Relaxed crystal structures

K3Ge13Si4 (Fd-3m), relaxed in r2SCAN:
{"group": "Fd-3m", "origin": 2, "cell": {"a": 15.475}, "sites": [["K", "8b", 0.375, 0.375, 0.375], ["K", "16c", 0, 0, 0], ["Ge", "8a", 0.125, 0.125, 0.125], ["Si", "32e", 0.2182, 0.2182, 0.2182], ["Ge", "96g", 0.1833, 0.1833, 0.3689]]}

Cs4K3Ge13 (P3m1), relaxed in r2SCAN:
{"group": "P3m1", "cell": {"a": 9.584, "c": 10.522}, "sites": [["Cs", "1a", 0, 0, 0.5], ["Cs", "3d", 0.4978, 0.5022, 0.2523], ["K", "3d", 0.5101, 0.4899, 0.8043], ["Ge", "3d", 0.0913, 0.9087, 0.1427], ["Ge", "3d", 0.092, 0.908, 0.8462], ["Ge", "3d", 0.8584, 0.1416, -0.0045], ["Ge", "3d", 0.2424, 0.7576, 0.5275], ["Ge", "1b", "1/3", "2/3", 0.7196]]}

Cs3Ge13Si4 (Fd-3m), relaxed in r2SCAN:
{"group": "Fd-3m", "origin": 2, "cell": {"a": 15.777}, "sites": [["Cs", "8b", 0.375, 0.375, 0.375], ["Cs", "16c", 0, 0, 0], ["Ge", "8a", 0.125, 0.125, 0.125], ["Si", "32e", 0.2202, 0.2202, 0.2202], ["Ge", "96g", 0.1837, 0.1837, 0.37]]}

Ba3Sr4Ge13 (P3), relaxed in r2SCAN:
{"group": "P3", "cell": {"a": 11.122, "c": 5.055}, "sites": [["Sr", "3d", 0.815, 0.766, 0], ["Ba", "3d", 0.3702, 0.4644, 0.0135], ["Sr", "1c", "2/3", "1/3", -0.0247], ["Ge", "3d", 0.2875, 0.8623, 0.5781], ["Ge", "3d", 0.7121, 0.1401, 0.5743], ["Ge", "3d", 0.1718, 0.2161, 0.4831], ["Ge", "3d", 0.625, 0.5234, 0.3992], ["Ge", "1b", "1/3", "2/3", 0.436]]}

Ba3Sr4Ge13 (P21/m), relaxed in r2SCAN:
{"group": "P2_1/m", "cell": {"a": 5.222, "b": 4.171, "c": 49.449, "beta": 93.07}, "sites": [["Sr", "2e", 0.5154, 0.75, 0.0359], ["Sr", "2e", 0.5456, 0.25, 0.1077], ["Sr", "2e", 0.5774, 0.75, 0.1794], ["Sr", "2e", 0.6015, 0.25, 0.2514], ["Ba", "2e", 0.6421, 0.75, 0.3249], ["Ba", "2e", 0.6876, 0.25, 0.4015], ["Ba", "2e", 0.7308, 0.75, 0.4734], ["Ge", "2e", 0.1, 0.25, 0.012], ["Ge", "2e", 0.9305, 0.25, 0.0597], ["Ge", "2e", 0.1307, 0.75, 0.0837], ["Ge", "2e", 0.9614, 0.75, 0.1314], ["Ge", "2e", 0.1606, 0.25, 0.1555], ["Ge", "2e", -0.0088, 0.25, 0.2033], ["Ge", "2e", 0.1928, 0.75, 0.227], ["Ge", "2e", 0.0181, 0.75, 0.2747], ["Ge", "2e", 0.2106, 0.25, 0.2994], ["Ge", "2e", 0.0709, 0.25, 0.3499], ["Ge", "2e", 0.2635, 0.75, 0.3745], ["Ge", "2e", 0.1365, 0.75, 0.4252], ["Ge", "2e", 0.2646, 0.25, 0.4538]]}

Ba3Ca4Ge13 (P21/m), relaxed in r2SCAN:
{"group": "P2_1/m", "cell": {"a": 5.104, "b": 4.107, "c": 48.662, "beta": 93.17}, "sites": [["Ca", "2e", 0.5127, 0.75, 0.0351], ["Ca", "2e", 0.5372, 0.25, 0.1055], ["Ca", "2e", 0.5649, 0.75, 0.1757], ["Ca", "2e", 0.5747, 0.25, 0.2463], ["Ba", "2e", 0.6189, 0.75, 0.3199], ["Ba", "2e", 0.6788, 0.25, 0.3988], ["Ba", "2e", 0.7311, 0.75, 0.4731], ["Ge", "2e", 0.1061, 0.25, 0.0117], ["Ge", "2e", 0.9187, 0.25, 0.0585], ["Ge", "2e", 0.1315, 0.75, 0.0819], ["Ge", "2e", 0.9442, 0.75, 0.1287], ["Ge", "2e", 0.1557, 0.25, 0.1523], ["Ge", "2e", -0.0325, 0.25, 0.1992], ["Ge", "2e", 0.184, 0.75, 0.2222], ["Ge", "2e", -0.0172, 0.75, 0.2685], ["Ge", "2e", 0.1832, 0.25, 0.2934], ["Ge", "2e", 0.0537, 0.25, 0.3457], ["Ge", "2e", 0.2496, 0.75, 0.371], ["Ge", "2e", 0.133, 0.75, 0.4233], ["Ge", "2e", 0.2617, 0.25, 0.4525]]}

Ba3La4Ge13 (Cmcm), relaxed in r2SCAN:
{"group": "Cmcm", "cell": {"a": 4.621, "b": 99.464, "c": 4.552}, "sites": [["La", "4c", 0, 0.4819, 0.25], ["Ba", "4c", 0, 0.9451, 0.25], ["La", "4c", 0, 0.0915, 0.25], ["La", "4c", 0, 0.6277, 0.25], ["Ba", "4c", 0, 0.3359, 0.25], ["La", "4c", 0, 0.7992, 0.25], ["Ba", "4c", 0, 0.2364, 0.25], ["Ge", "4c", 0, 0.0055, 0.25], ["Ge", "4c", 0, 0.0299, 0.25], ["Ge", "4c", 0, 0.5418, 0.25], ["Ge", "4c", 0, 0.5677, 0.25], ["Ge", "4c", 0, 0.42, 0.25], ["Ge", "4c", 0, 0.3957, 0.25], ["Ge", "4c", 0, 0.8851, 0.25], ["Ge", "4c", 0, 0.8607, 0.25], ["Ge", "4c", 0, 0.1513, 0.25], ["Ge", "4c", 0, 0.1771, 0.25], ["Ge", "4c", 0, 0.6889, 0.25], ["Ge", "4c", 0, 0.713, 0.25], ["Ge", "4c", 0, 0.2742, 0.25]]}

Ba3Sr4Ge13 (Cmcm), relaxed in r2SCAN:
{"group": "Cmcm", "cell": {"a": 4.725, "b": 99.595, "c": 4.6}, "sites": [["Sr", "4c", 0, 0.4819, 0.25], ["Ba", "4c", 0, 0.9452, 0.25], ["Sr", "4c", 0, 0.0912, 0.25], ["Sr", "4c", 0, 0.6275, 0.25], ["Ba", "4c", 0, 0.3359, 0.25], ["Sr", "4c", 0, 0.7991, 0.25], ["Ba", "4c", 0, 0.236, 0.25], ["Ge", "4c", 0, 0.0059, 0.25], ["Ge", "4c", 0, 0.0302, 0.25], ["Ge", "4c", 0, 0.5421, 0.25], ["Ge", "4c", 0, 0.567, 0.25], ["Ge", "4c", 0, 0.4205, 0.25], ["Ge", "4c", 0, 0.3962, 0.25], ["Ge", "4c", 0, 0.885, 0.25], ["Ge", "4c", 0, 0.8607, 0.25], ["Ge", "4c", 0, 0.1517, 0.25], ["Ge", "4c", 0, 0.1766, 0.25], ["Ge", "4c", 0, 0.6885, 0.25], ["Ge", "4c", 0, 0.7129, 0.25], ["Ge", "4c", 0, 0.2736, 0.25]]}

Sr3La4Ge13 (Cmcm), relaxed in r2SCAN:
{"group": "Cmcm", "cell": {"a": 4.558, "b": 97.785, "c": 4.49}, "sites": [["La", "4c", 0, 0.4815, 0.25], ["Sr", "4c", 0, 0.9446, 0.25], ["La", "4c", 0, 0.0922, 0.25], ["La", "4c", 0, 0.6292, 0.25], ["Sr", "4c", 0, 0.3343, 0.25], ["La", "4c", 0, 0.7975, 0.25], ["Sr", "4c", 0, 0.237, 0.25], ["Ge", "4c", 0, 0.0059, 0.25], ["Ge", "4c", 0, 0.0307, 0.25], ["Ge", "4c", 0, 0.5425, 0.25], ["Ge", "4c", 0, 0.568, 0.25], ["Ge", "4c", 0, 0.4197, 0.25], ["Ge", "4c", 0, 0.3949, 0.25], ["Ge", "4c", 0, 0.8837, 0.25], ["Ge", "4c", 0, 0.8589, 0.25], ["Ge", "4c", 0, 0.1531, 0.25], ["Ge", "4c", 0, 0.1784, 0.25], ["Ge", "4c", 0, 0.6901, 0.25], ["Ge", "4c", 0, 0.7148, 0.25], ["Ge", "4c", 0, 0.2717, 0.25]]}

Sr3La4Ge13 (Cmcm), relaxed in PBEsol:
{"group": "Cmcm", "cell": {"a": 4.395, "b": 101.995, "c": 4.301}, "sites": [["La", "4c", 0, 0.4818, 0.25], ["Sr", "4c", 0, 0.9445, 0.25], ["La", "4c", 0, 0.0928, 0.25], ["La", "4c", 0, 0.6297, 0.25], ["Sr", "4c", 0, 0.3333, 0.25], ["La", "4c", 0, 0.7962, 0.25], ["Sr", "4c", 0, 0.2375, 0.25], ["Ge", "4c", 0, 0.0062, 0.25], ["Ge", "4c", 0, 0.0304, 0.25], ["Ge", "4c", 0, 0.5427, 0.25], ["Ge", "4c", 0, 0.5679, 0.25], ["Ge", "4c", 0, 0.4191, 0.25], ["Ge", "4c", 0, 0.3948, 0.25], ["Ge", "4c", 0, 0.8828, 0.25], ["Ge", "4c", 0, 0.8585, 0.25], ["Ge", "4c", 0, 0.1546, 0.25], ["Ge", "4c", 0, 0.1796, 0.25], ["Ge", "4c", 0, 0.6917, 0.25], ["Ge", "4c", 0, 0.7156, 0.25], ["Ge", "4c", 0, 0.2705, 0.25]]}

Ba3Sr4Ge13 (P21/m), relaxed in r2SCAN:
{"group": "P2_1/m", "cell": {"a": 5.163, "b": 4.201, "c": 49.832, "beta": 91.34}, "sites": [["Ba", "2e", 0.5068, 0.75, 0.0397], ["Ba", "2e", 0.1551, 0.75, 0.1129], ["Sr", "2e", 0.2123, 0.25, 0.1876], ["Sr", "2e", 0.2139, 0.75, 0.2598], ["Sr", "2e", 0.2268, 0.25, 0.3309], ["Sr", "2e", 0.2188, 0.75, 0.4032], ["Ba", "2e", 0.236, 0.25, 0.4728], ["Ge", "2e", -0.0801, 0.25, 0.0122], ["Ge", "2e", 0.0381, 0.25, 0.0616], ["Ge", "2e", 0.6514, 0.25, 0.0904], ["Ge", "2e", 0.6168, 0.25, 0.1404], ["Ge", "2e", 0.7956, 0.75, 0.1657], ["Ge", "2e", 0.6122, 0.75, 0.2127], ["Ge", "2e", 0.8086, 0.25, 0.236], ["Ge", "2e", 0.625, 0.25, 0.2834], ["Ge", "2e", 0.8145, 0.75, 0.3075], ["Ge", "2e", 0.6292, 0.75, 0.355], ["Ge", "2e", 0.8282, 0.25, 0.3779], ["Ge", "2e", 0.6478, 0.25, 0.4253], ["Ge", "2e", 0.784, 0.75, 0.4532]]}

Ba4La3Ge13 (Cmcm), relaxed in r2SCAN:
{"group": "Cmcm", "cell": {"a": 4.69, "b": 98.801, "c": 4.613}, "sites": [["Ba", "4c", 0, 0.4815, 0.25], ["La", "4c", 0, 0.9448, 0.25], ["Ba", "4c", 0, 0.0917, 0.25], ["La", "4c", 0, 0.6282, 0.25], ["Ba", "4c", 0, 0.3355, 0.25], ["La", "4c", 0, 0.7991, 0.25], ["Ba", "4c", 0, 0.2362, 0.25], ["Ge", "4c", 0, 0.0064, 0.25], ["Ge", "4c", 0, 0.0317, 0.25], ["Ge", "4c", 0, 0.5432, 0.25], ["Ge", "4c", 0, 0.5673, 0.25], ["Ge", "4c", 0, 0.421, 0.25], ["Ge", "4c", 0, 0.3953, 0.25], ["Ge", "4c", 0, 0.884, 0.25], ["Ge", "4c", 0, 0.8599, 0.25], ["Ge", "4c", 0, 0.1518, 0.25], ["Ge", "4c", 0, 0.1775, 0.25], ["Ge", "4c", 0, 0.6889, 0.25], ["Ge", "4c", 0, 0.7131, 0.25], ["Ge", "4c", 0, 0.2742, 0.25]]}

Sr4La3Ge13 (Cmcm), relaxed in r2SCAN:
{"group": "Cmcm", "cell": {"a": 4.612, "b": 96.703, "c": 4.517}, "sites": [["La", "4c", 0, 0.4817, 0.25], ["Sr", "4c", 0, 0.945, 0.25], ["La", "4c", 0, 0.0914, 0.25], ["Sr", "4c", 0, 0.6283, 0.25], ["La", "4c", 0, 0.335, 0.25], ["Sr", "4c", 0, 0.7978, 0.25], ["Sr", "4c", 0, 0.2367, 0.25], ["Ge", "4c", 0, 0.0058, 0.25], ["Ge", "4c", 0, 0.0307, 0.25], ["Ge", "4c", 0, 0.5418, 0.25], ["Ge", "4c", 0, 0.5673, 0.25], ["Ge", "4c", 0, 0.4208, 0.25], ["Ge", "4c", 0, 0.396, 0.25], ["Ge", "4c", 0, 0.8848, 0.25], ["Ge", "4c", 0, 0.8593, 0.25], ["Ge", "4c", 0, 0.1525, 0.25], ["Ge", "4c", 0, 0.1773, 0.25], ["Ge", "4c", 0, 0.689, 0.25], ["Ge", "4c", 0, 0.7143, 0.25], ["Ge", "4c", 0, 0.2716, 0.25]]}

Ba3Sr4Ge13 (P21/m), relaxed in PBEsol:
{"group": "P2_1/m", "cell": {"a": 4.975, "b": 4.228, "c": 49.46, "beta": 93.26}, "sites": [["Ba", "2e", 0.5123, 0.75, 0.0375], ["Ba", "2e", 0.0716, 0.75, 0.1138], ["Sr", "2e", 0.1268, 0.25, 0.1871], ["Sr", "2e", 0.1463, 0.75, 0.2597], ["Sr", "2e", 0.1791, 0.25, 0.3308], ["Sr", "2e", 0.1913, 0.75, 0.4039], ["Ba", "2e", 0.2292, 0.25, 0.4735], ["Ge", "2e", -0.0433, 0.25, 0.0137], ["Ge", "2e", 0.045, 0.25, 0.0637], ["Ge", "2e", 0.5707, 0.25, 0.0883], ["Ge", "2e", 0.5257, 0.25, 0.139], ["Ge", "2e", 0.7006, 0.75, 0.1647], ["Ge", "2e", 0.5292, 0.75, 0.2122], ["Ge", "2e", 0.7376, 0.25, 0.2353], ["Ge", "2e", 0.5645, 0.25, 0.2831], ["Ge", "2e", 0.7608, 0.75, 0.3074], ["Ge", "2e", 0.5851, 0.75, 0.3551], ["Ge", "2e", 0.7954, 0.25, 0.3778], ["Ge", "2e", 0.6306, 0.25, 0.4256], ["Ge", "2e", 0.7645, 0.75, 0.4537]]}
